Relaxed structures: F-43m GaSb(111)A on R-3m Ge4As2Te7(0001)

4 cells of GaSb(111)A on 4 of Ge4As2Te7(0001), with [1-10] along [1-210]; the film is strained by −4.1% and −4.1% in the plane and +2.2% along its normal. The learned potential PET-MAD placed the film on the substrate, for up to three pairs of terminations. DFT then relaxed up to 6 Å on each side of the interface, with the rest of the substrate held and the rest of the film rigid, and the same atoms of each slab alone.

The interface (8 As, 28 Ga, 16 Ge, 28 Sb and 28 Te atoms), relaxed in r2SCAN+rVV10:
108
Lattice="8.2846 0 0 -4.1423 7.1746 0 0 0 60.48" pbc="T T F"
Te 0.001 0.001 6.847
Te 4.144 0.001 6.847
Te -2.07 3.588 6.847
Te 2.073 3.588 6.847
As 0.001 2.392 8.383
As 4.143 2.392 8.383
As -2.07 5.979 8.383
As 2.072 5.979 8.383
Te 2.075 1.198 10.219
Te 6.218 1.198 10.219
Te 0.004 4.785 10.219
Te 4.147 4.785 10.219
Ge 0 0 11.883
Ge 4.142 0 11.883
Ge -2.071 3.587 11.883
Ge 2.071 3.587 11.883
Te 0 2.392 13.679
Te 4.142 2.392 13.679
Te -2.071 5.979 13.679
Te 2.071 5.979 13.679
Ge 2.071 1.196 15.392
Ge 6.213 1.196 15.392
Ge 0 4.783 15.392
Ge 4.142 4.783 15.392
Te 0 0 17.152
Te 4.142 0 17.152
Te -2.071 3.587 17.152
Te 2.071 3.587 17.152
Ge 0 2.392 18.913
Ge 4.142 2.392 18.913
Ge -2.071 5.979 18.913
Ge 2.071 5.979 18.913
Te 2.071 1.196 20.626
Te 6.213 1.196 20.626
Te 0 4.783 20.626
Te 4.142 4.783 20.626
Ge 0 0 22.422
Ge 4.142 0 22.422
Ge -2.071 3.587 22.422
Ge 2.071 3.587 22.422
Te -0.018 2.357 24.042
Te 2.087 6.006 24.036
Te 4.158 2.401 24.084
Te -2.109 5.992 24.21
As 6.366 1.115 25.796
As 4.365 4.756 25.925
As 2.125 0.961 26
As 0.194 4.673 26.307
Te -1.978 3.611 27.427
Te -0.002 7.066 27.457
Te -4.099 7.142 27.562
Te 3.25 2.904 28.237
Sb 0.95 4.243 28.906
Ga -2.395 6.166 29.952
Ga 3.77 2.607 30.891
Ga -0.183 2.755 30.974
Ga 1.671 5.964 30.977
Sb 5.952 1.352 31.449
Sb 1.758 1.192 31.652
Sb 3.992 5.055 31.654
Sb -0.642 5.16 31.86
Ga 5.905 1.375 34.195
Ga 1.751 1.368 34.291
Ga 3.834 4.976 34.292
Ga -0.324 4.972 34.416
Sb 3.824 0.185 35.276
Sb 7.966 0.185 35.276
Sb 1.752 3.773 35.276
Sb 5.895 3.773 35.276
Ga 3.824 0.185 37.913
Ga 7.966 0.185 37.913
Ga 1.753 3.773 37.913
Ga 5.895 3.773 37.913
Sb -0.319 2.577 38.882
Sb 3.824 2.577 38.882
Sb -2.39 6.164 38.882
Sb 1.752 6.164 38.882
Ga -0.319 2.577 41.52
Ga 3.824 2.577 41.52
Ga -2.39 6.164 41.52
Ga 1.753 6.164 41.52
Sb 1.752 1.381 42.489
Sb 5.895 1.381 42.489
Sb -0.319 4.969 42.489
Sb 3.824 4.969 42.489
Ga 1.753 1.381 45.126
Ga 5.895 1.381 45.126
Ga -0.319 4.968 45.126
Ga 3.824 4.968 45.126
Sb 3.824 0.185 46.096
Sb 7.966 0.185 46.096
Sb 1.752 3.773 46.096
Sb 5.895 3.773 46.096
Ga 3.827 0.18 48.741
Ga 7.978 0.182 48.741
Ga 1.761 3.773 48.723
Ga 5.902 3.772 48.741
Sb -0.312 2.573 49.729
Sb 3.833 2.571 49.729
Sb -2.383 6.159 49.699
Sb 1.761 6.166 49.73
Ga 0.147 2.828 52.33
Ga 3.372 2.831 52.33
Ga 1.764 5.631 52.328
Ga -2.382 6.159 52.322
Sb 1.761 1.275 53.624
Sb -0.392 5.008 53.616
Sb 3.916 5.008 53.621

The strained slab of F-43m GaSb(111)A alone (28 Ga and 28 Sb atoms), relaxed in r2SCAN+rVV10:
56
Lattice="8.2846 0 0 -4.1423 7.1746 0 0 0 38.4" pbc="T T F"
Sb -0.349 4.972 6.703
Ga -0.35 2.959 8.601
Ga -2.074 5.971 8.61
Ga 1.391 5.982 8.602
Ga 3.804 2.581 9.347
Sb 1.602 1.316 9.499
Sb 6.003 1.306 9.495
Sb 3.793 5.121 9.501
Sb -0.34 4.966 10.256
Ga 1.718 1.366 12.256
Ga 5.909 1.363 12.257
Ga 3.812 4.992 12.256
Ga -0.33 4.966 12.723
Sb 3.812 0.183 13.345
Sb 7.955 0.183 13.345
Sb 1.741 3.77 13.345
Sb 5.884 3.77 13.345
Ga 3.813 0.183 15.982
Ga 7.955 0.183 15.982
Ga 1.742 3.77 15.982
Ga 5.884 3.77 15.982
Sb -0.33 2.574 16.952
Sb 3.812 2.574 16.952
Sb -2.401 6.162 16.952
Sb 1.741 6.162 16.952
Ga -0.33 2.574 19.589
Ga 3.813 2.574 19.589
Ga -2.401 6.162 19.589
Ga 1.741 6.162 19.589
Sb 1.741 1.379 20.558
Sb 5.884 1.379 20.558
Sb -0.33 4.966 20.558
Sb 3.812 4.966 20.558
Ga 1.742 1.378 23.196
Ga 5.884 1.378 23.196
Ga -0.33 4.966 23.196
Ga 3.813 4.966 23.196
Sb 3.812 0.183 24.165
Sb 7.955 0.183 24.165
Sb 1.741 3.77 24.165
Sb 5.884 3.77 24.165
Ga 3.816 0.178 26.81
Ga 7.966 0.18 26.81
Ga 1.75 3.77 26.792
Ga 5.891 3.769 26.81
Sb -0.323 2.571 27.798
Sb 3.822 2.568 27.798
Sb -2.394 6.156 27.768
Sb 1.75 6.164 27.799
Ga 0.136 2.826 30.399
Ga 3.361 2.828 30.399
Ga 1.753 5.629 30.397
Ga -2.393 6.157 30.391
Sb 1.75 1.273 31.694
Sb -0.403 5.006 31.686
Sb 3.905 5.005 31.69
